Relaxed surfaces of Mg5PdRh2 (Immm)

Miller indices refer to the conventional cell with roughly a = 3.2 Å, b = 4.5 Å, c = 17.9 Å. A slab's termination, or an adsorbate's site, needn't be the most stable one. Unless it was free, the lattice is the bulk crystal's, which may come from another functional.

A (001) slab with O added as an adsorbate (10 Mg, 1 O, 2 Pd and 4 Rh atoms), relaxed in RPBE with the first 10 atoms held:
17
Lattice="3.2963 4.5645 0 -3.2963 4.5645 0 0 0 23.1556" pbc="T T F"
Mg 0 0 6.085
Mg 0 4.565 6.085
Mg 0 2.282 8.126
Rh -1.648 4.565 8.113
Rh 1.648 4.565 8.113
Mg 0 6.847 8.126
Mg 0 0 10.328
Pd -1.648 2.282 10.328
Pd 1.648 2.282 10.328
Mg 0 4.565 10.328
Rh -1.648 4.564 12.452
Rh 1.648 4.564 12.452
Mg 0 2.282 12.627
Mg 0 6.847 12.669
Mg 0 0.386 14.568
Mg 0 4.178 14.568
O 0 2.282 14.732

A (001) slab with O added as an adsorbate (10 Mg, 1 O, 2 Pd and 4 Rh atoms), relaxed in RPBE with the first 10 atoms held:
17
Lattice="3.2963 4.5645 0 -3.2963 4.5645 0 0 0 23.1556" pbc="T T F"
Mg 0 0 6.085
Mg 0 4.565 6.085
Mg 0 2.282 8.126
Rh -1.648 4.565 8.113
Rh 1.648 4.565 8.113
Mg 0 6.847 8.126
Mg 0 0 10.328
Pd -1.648 2.282 10.328
Pd 1.648 2.282 10.328
Mg 0 4.565 10.328
Rh 1.649 4.561 12.447
Mg 0.003 2.276 12.556
Rh -1.644 4.558 12.599
Mg 0 6.841 12.557
Mg 0.004 4.551 14.725
Mg 0.006 9.116 14.725
O 1.654 4.519 15.59

A (001) slab (10 Mg, 2 Pd and 4 Rh atoms), relaxed in RPBE with the first 10 atoms held:
16
Lattice="3.2963 4.5645 0 -3.2963 4.5645 0 0 0 23.1556" pbc="T T F"
Mg 0 0 6.085
Mg 0 4.565 6.085
Mg 0 2.282 8.126
Rh -1.648 4.565 8.113
Rh 1.648 4.565 8.113
Mg 0 6.847 8.126
Mg 0 0 10.328
Pd -1.648 2.282 10.328
Pd 1.648 2.282 10.328
Mg 0 4.565 10.328
Mg 0 2.282 12.531
Rh -1.648 4.565 12.545
Rh 1.648 4.565 12.545
Mg 0 6.847 12.534
Mg 0 0.003 14.572
Mg 0 4.562 14.572
